Relaxed structures from a DFT study of C2H6 adsorbed on bare Pt(111)

They can include metastable forms and reference structures, such as a clean host or a free molecule. Learned potentials proposed many of the starting structures, and made any amorphous part.

A slab (C2H6Pt64), relaxed in r2SCAN+rVV10 with the first 32 atoms held:
72
Lattice="11.1024 0 0 -5.5512 9.615 0 0 0 28" pbc="T T F"
Pt 0 1.603 5
Pt 2.776 1.603 5
Pt 5.551 1.603 5
Pt 8.327 1.603 5
Pt -1.388 4.006 5
Pt 1.388 4.006 5
Pt 4.163 4.006 5
Pt 6.939 4.006 5
Pt -2.776 6.41 5
Pt 0 6.41 5
Pt 2.776 6.41 5
Pt 5.551 6.41 5
Pt -4.163 8.814 5
Pt -1.388 8.814 5
Pt 1.388 8.814 5
Pt 4.163 8.814 5
Pt 1.388 0.801 7.266
Pt 4.163 0.801 7.266
Pt 6.939 0.801 7.266
Pt 9.715 0.801 7.266
Pt 0 3.205 7.266
Pt 2.776 3.205 7.266
Pt 5.551 3.205 7.266
Pt 8.327 3.205 7.266
Pt -1.388 5.609 7.266
Pt 1.388 5.609 7.266
Pt 4.163 5.609 7.266
Pt 6.939 5.609 7.266
Pt -2.776 8.012 7.266
Pt 0 8.012 7.266
Pt 2.776 8.012 7.266
Pt 5.551 8.012 7.266
Pt 0.001 0 9.51
Pt 2.775 -0.001 9.51
Pt 5.551 0.001 9.509
Pt 8.325 0.001 9.507
Pt 1.388 2.404 9.51
Pt 4.164 2.403 9.508
Pt 6.938 2.403 9.509
Pt 9.713 2.403 9.509
Pt -2.776 4.806 9.508
Pt -0.001 4.808 9.509
Pt 2.775 4.807 9.51
Pt 5.551 4.808 9.509
Pt -4.164 7.212 9.511
Pt -1.387 7.212 9.508
Pt 1.388 7.212 9.509
Pt 4.163 7.21 9.511
Pt -0.002 1.607 11.79
Pt 2.777 1.607 11.791
Pt 5.551 1.603 11.79
Pt 8.326 1.603 11.791
Pt -1.387 4.006 11.791
Pt 1.386 4.007 11.792
Pt 4.16 4.003 11.791
Pt 6.941 4.004 11.79
Pt -2.77 6.406 11.785
Pt 0.001 6.41 11.791
Pt 2.77 6.41 11.791
Pt 5.545 6.405 11.791
Pt -4.161 8.82 11.792
Pt -1.385 8.813 11.79
Pt 1.387 8.815 11.79
Pt 4.157 8.817 11.786
H -4.11 8.67 14.148
H 5.527 6.586 14.162
H 7.069 6.295 14.976
C 6.144 6.874 15.032
C -4.692 8.368 15.039
H 5.486 8.949 15.027
H 5.593 6.556 15.92
H -4.105 8.672 15.908

A slab (C2H6Pt64), relaxed in r2SCAN+rVV10 with the first 32 atoms held:
72
Lattice="11.1024 0 0 -5.5512 9.615 0 0 0 28" pbc="T T F"
Pt 0 1.603 5
Pt 2.776 1.603 5
Pt 5.551 1.603 5
Pt 8.327 1.603 5
Pt -1.388 4.006 5
Pt 1.388 4.006 5
Pt 4.163 4.006 5
Pt 6.939 4.006 5
Pt -2.776 6.41 5
Pt 0 6.41 5
Pt 2.776 6.41 5
Pt 5.551 6.41 5
Pt -4.163 8.814 5
Pt -1.388 8.814 5
Pt 1.388 8.814 5
Pt 4.163 8.814 5
Pt 1.388 0.801 7.266
Pt 4.163 0.801 7.266
Pt 6.939 0.801 7.266
Pt 9.715 0.801 7.266
Pt 0 3.205 7.266
Pt 2.776 3.205 7.266
Pt 5.551 3.205 7.266
Pt 8.327 3.205 7.266
Pt -1.388 5.609 7.266
Pt 1.388 5.609 7.266
Pt 4.163 5.609 7.266
Pt 6.939 5.609 7.266
Pt -2.776 8.012 7.266
Pt 0 8.012 7.266
Pt 2.776 8.012 7.266
Pt 5.551 8.012 7.266
Pt 0 0 9.509
Pt 2.774 0 9.507
Pt 5.552 0 9.509
Pt 8.327 -0.001 9.509
Pt -1.387 2.403 9.508
Pt 1.387 2.403 9.509
Pt 4.162 2.403 9.509
Pt 6.94 2.404 9.51
Pt -2.776 4.807 9.51
Pt 0 4.808 9.51
Pt 2.776 4.806 9.509
Pt 5.551 4.808 9.509
Pt -4.164 7.212 9.509
Pt -1.387 7.21 9.511
Pt 1.387 7.211 9.511
Pt 4.164 7.212 9.509
Pt 0 1.602 11.79
Pt 2.775 1.602 11.791
Pt 5.55 1.605 11.789
Pt 8.328 1.605 11.791
Pt -1.391 4.002 11.791
Pt 1.39 4.002 11.79
Pt 4.164 4.005 11.791
Pt 6.937 4.006 11.791
Pt -2.781 6.409 11.79
Pt -0.005 6.403 11.793
Pt 2.781 6.406 11.786
Pt 5.552 6.409 11.791
Pt -4.164 8.814 11.791
Pt -1.393 8.817 11.785
Pt 1.391 8.819 11.789
Pt 4.167 8.813 11.791
H -0.011 6.518 14.112
H 1.391 8.638 14.234
H -0.24 8.915 14.851
C 0.683 8.361 15.034
C 0.449 6.863 15.059
H 1.379 6.305 15.181
H -0.238 6.572 15.857
H 1.115 8.719 15.971

A slab (C2H6Pt64), relaxed in r2SCAN+rVV10 with the first 32 atoms held:
72
Lattice="11.1024 0 0 -5.5512 9.615 0 0 0 28" pbc="T T F"
Pt 0 1.603 5
Pt 2.776 1.603 5
Pt 5.551 1.603 5
Pt 8.327 1.603 5
Pt -1.388 4.006 5
Pt 1.388 4.006 5
Pt 4.163 4.006 5
Pt 6.939 4.006 5
Pt -2.776 6.41 5
Pt 0 6.41 5
Pt 2.776 6.41 5
Pt 5.551 6.41 5
Pt -4.163 8.814 5
Pt -1.388 8.814 5
Pt 1.388 8.814 5
Pt 4.163 8.814 5
Pt 1.388 0.801 7.266
Pt 4.163 0.801 7.266
Pt 6.939 0.801 7.266
Pt 9.715 0.801 7.266
Pt 0 3.205 7.266
Pt 2.776 3.205 7.266
Pt 5.551 3.205 7.266
Pt 8.327 3.205 7.266
Pt -1.388 5.609 7.266
Pt 1.388 5.609 7.266
Pt 4.163 5.609 7.266
Pt 6.939 5.609 7.266
Pt -2.776 8.012 7.266
Pt 0 8.012 7.266
Pt 2.776 8.012 7.266
Pt 5.551 8.012 7.266
Pt 0 0.001 9.509
Pt 2.776 -0.001 9.509
Pt 5.55 0 9.51
Pt 8.328 0 9.507
Pt -1.387 2.403 9.509
Pt 1.387 2.403 9.508
Pt 4.163 2.404 9.51
Pt 6.94 2.403 9.509
Pt 0 4.808 9.51
Pt 2.776 4.807 9.51
Pt 5.551 4.807 9.509
Pt 8.327 4.806 9.508
Pt -4.165 7.212 9.508
Pt -1.387 7.211 9.511
Pt 1.388 7.21 9.51
Pt 4.163 7.212 9.509
Pt 0 1.602 11.79
Pt 2.774 1.606 11.791
Pt 5.553 1.607 11.791
Pt 8.327 1.602 11.79
Pt -1.391 4.002 11.79
Pt 1.39 4.002 11.791
Pt 4.164 4.006 11.792
Pt 6.938 4.005 11.791
Pt -2.782 6.406 11.785
Pt 0.004 6.403 11.792
Pt 2.78 6.408 11.79
Pt 5.55 6.409 11.791
Pt -4.167 8.812 11.79
Pt -1.39 8.82 11.791
Pt 1.393 8.816 11.786
Pt 4.163 8.813 11.791
H -0.145 6.466 14.147
H -1.26 8.757 14.164
H -2.274 7.542 14.95
C -0.143 7.114 15.044
C -1.321 8.069 15.027
H 0.812 7.641 15.053
H -0.175 6.444 15.906
H -1.347 8.697 15.921

A slab (C2H6Pt64), relaxed in r2SCAN+rVV10 with the first 32 atoms held:
72
Lattice="11.1024 0 0 -5.5512 9.615 0 0 0 28" pbc="T T F"
Pt 0 1.603 5
Pt 2.776 1.603 5
Pt 5.551 1.603 5
Pt 8.327 1.603 5
Pt -1.388 4.006 5
Pt 1.388 4.006 5
Pt 4.163 4.006 5
Pt 6.939 4.006 5
Pt -2.776 6.41 5
Pt 0 6.41 5
Pt 2.776 6.41 5
Pt 5.551 6.41 5
Pt -4.163 8.814 5
Pt -1.388 8.814 5
Pt 1.388 8.814 5
Pt 4.163 8.814 5
Pt 1.388 0.801 7.266
Pt 4.163 0.801 7.266
Pt 6.939 0.801 7.266
Pt 9.715 0.801 7.266
Pt 0 3.205 7.266
Pt 2.776 3.205 7.266
Pt 5.551 3.205 7.266
Pt 8.327 3.205 7.266
Pt -1.388 5.609 7.266
Pt 1.388 5.609 7.266
Pt 4.163 5.609 7.266
Pt 6.939 5.609 7.266
Pt -2.776 8.012 7.266
Pt 0 8.012 7.266
Pt 2.776 8.012 7.266
Pt 5.551 8.012 7.266
Pt 0 0 9.509
Pt 2.774 -0.001 9.508
Pt 5.55 0 9.509
Pt 8.327 0 9.507
Pt -1.388 2.403 9.508
Pt 1.387 2.403 9.508
Pt 4.162 2.403 9.51
Pt 6.938 2.403 9.51
Pt -0.001 4.808 9.51
Pt 2.775 4.806 9.509
Pt 5.55 4.807 9.51
Pt 8.325 4.807 9.51
Pt -4.164 7.212 9.509
Pt -1.388 7.21 9.511
Pt 1.386 7.21 9.51
Pt 4.163 7.212 9.508
Pt -0.001 1.601 11.79
Pt 2.773 1.601 11.791
Pt 5.549 1.604 11.792
Pt 8.326 1.603 11.791
Pt -1.393 4 11.79
Pt 1.388 4.001 11.79
Pt 4.163 4.003 11.792
Pt 6.936 4.004 11.792
Pt -2.783 6.408 11.79
Pt -0.008 6.406 11.794
Pt 2.781 6.406 11.785
Pt 5.551 6.409 11.791
Pt -4.165 8.813 11.79
Pt -1.392 8.817 11.789
Pt 1.387 8.82 11.785
Pt 4.163 8.813 11.789
H 0.02 6.433 14.055
H 2.476 6.827 14.517
H 1.596 8.357 14.523
C 1.702 7.397 15.044
C 0.387 6.641 15.082
H 0.484 5.672 15.574
H -0.401 7.21 15.578
H 2.073 7.608 16.049

A slab (C2H6Pt64), relaxed in rev-vdW-DF2 with the first 32 atoms held:
72
Lattice="11.1835 0 0 -5.5917 9.6852 0 0 0 28.2044" pbc="T T F"
Pt 0 1.615 5.037
Pt 2.796 1.615 5.037
Pt 5.591 1.615 5.037
Pt 8.388 1.615 5.037
Pt -1.398 4.035 5.037
Pt 1.398 4.035 5.037
Pt 4.193 4.035 5.037
Pt 6.99 4.035 5.037
Pt -2.796 6.457 5.037
Pt 0 6.457 5.037
Pt 2.796 6.457 5.037
Pt 5.592 6.457 5.037
Pt -4.193 8.878 5.037
Pt -1.398 8.878 5.037
Pt 1.398 8.878 5.037
Pt 4.193 8.878 5.037
Pt 1.398 0.807 7.319
Pt 4.193 0.807 7.319
Pt 6.99 0.807 7.319
Pt 9.786 0.807 7.319
Pt 0 3.228 7.319
Pt 2.796 3.228 7.319
Pt 5.592 3.228 7.319
Pt 8.388 3.228 7.319
Pt -1.398 5.65 7.319
Pt 1.398 5.65 7.319
Pt 4.193 5.65 7.319
Pt 6.99 5.65 7.319
Pt -2.796 8.07 7.319
Pt 0 8.07 7.319
Pt 2.796 8.07 7.319
Pt 5.592 8.07 7.319
Pt 0.001 0 9.578
Pt 2.796 -0.001 9.579
Pt 5.591 0 9.578
Pt 8.386 0 9.576
Pt 1.398 2.421 9.579
Pt 4.194 2.421 9.578
Pt 6.989 2.421 9.578
Pt 9.785 2.421 9.578
Pt -2.796 4.841 9.577
Pt 0 4.843 9.579
Pt 2.795 4.842 9.579
Pt 5.592 4.843 9.578
Pt -4.195 7.264 9.58
Pt -1.397 7.264 9.578
Pt 1.398 7.264 9.578
Pt 4.194 7.263 9.579
Pt -0.001 1.617 11.872
Pt 2.797 1.617 11.874
Pt 5.592 1.614 11.873
Pt 8.387 1.614 11.873
Pt -1.398 4.035 11.874
Pt 1.397 4.036 11.874
Pt 4.191 4.032 11.873
Pt 6.991 4.033 11.872
Pt -2.792 6.454 11.868
Pt 0 6.456 11.874
Pt 2.791 6.456 11.874
Pt 5.587 6.452 11.875
Pt -4.191 8.883 11.875
Pt -1.395 8.877 11.874
Pt 1.397 8.878 11.873
Pt 4.189 8.881 11.868
H 5.612 6.586 14.309
H -4.23 8.742 14.337
H 7.117 6.366 15.229
C 6.161 6.911 15.22
C -4.818 8.419 15.223
H 5.41 8.963 15.189
H 5.565 6.576 16.083
H -4.262 8.756 16.111

A slab (C2H6Pt64), relaxed in vdW-DF2 with the first 32 atoms held:
72
Lattice="11.6431 0 0 -5.8215 10.0832 0 0 0 29.3636" pbc="T T F"
Pt 0 1.681 5.243
Pt 2.911 1.681 5.243
Pt 5.821 1.681 5.243
Pt 8.732 1.681 5.243
Pt -1.456 4.201 5.243
Pt 1.456 4.201 5.243
Pt 4.366 4.201 5.243
Pt 7.277 4.201 5.243
Pt -2.911 6.722 5.243
Pt 0 6.722 5.243
Pt 2.911 6.722 5.243
Pt 5.821 6.722 5.243
Pt -4.366 9.243 5.243
Pt -1.456 9.243 5.243
Pt 1.456 9.243 5.243
Pt 4.366 9.243 5.243
Pt 1.456 0.84 7.62
Pt 4.366 0.84 7.62
Pt 7.277 0.84 7.62
Pt 10.188 0.84 7.62
Pt 0 3.361 7.62
Pt 2.911 3.361 7.62
Pt 5.821 3.361 7.62
Pt 8.732 3.361 7.62
Pt -1.456 5.882 7.62
Pt 1.456 5.882 7.62
Pt 4.366 5.882 7.62
Pt 7.277 5.882 7.62
Pt -2.911 8.402 7.62
Pt 0 8.402 7.62
Pt 2.911 8.402 7.62
Pt 5.821 8.402 7.62
Pt 0 0.001 9.97
Pt 2.912 0.001 9.97
Pt 5.822 0.001 9.972
Pt 8.73 0.001 9.97
Pt -1.456 2.521 9.971
Pt 1.456 2.522 9.971
Pt 4.367 2.521 9.971
Pt 7.276 2.521 9.971
Pt -2.911 5.041 9.971
Pt 0 5.042 9.972
Pt 2.91 5.042 9.972
Pt 5.821 5.041 9.97
Pt -4.366 7.562 9.971
Pt -1.455 7.563 9.971
Pt 1.455 7.563 9.972
Pt 4.366 7.562 9.971
Pt -0.001 1.685 12.37
Pt 2.912 1.685 12.371
Pt 5.821 1.682 12.372
Pt 8.732 1.682 12.372
Pt -1.455 4.202 12.372
Pt 1.454 4.203 12.372
Pt 4.364 4.2 12.371
Pt 7.278 4.201 12.371
Pt -2.908 6.721 12.368
Pt 0 6.723 12.372
Pt 2.907 6.723 12.371
Pt 5.817 6.719 12.365
Pt -4.363 9.25 12.363
Pt -1.454 9.243 12.372
Pt 1.454 9.244 12.372
Pt 4.362 9.247 12.366
H 5.886 6.903 15.09
H -4.531 9.138 15.146
H 5.498 9.292 15.843
C 6.347 7.282 16.012
C 6.473 8.815 15.976
H 7.324 6.803 16.109
H 5.723 6.953 16.847
H -4.728 9.2 16.898
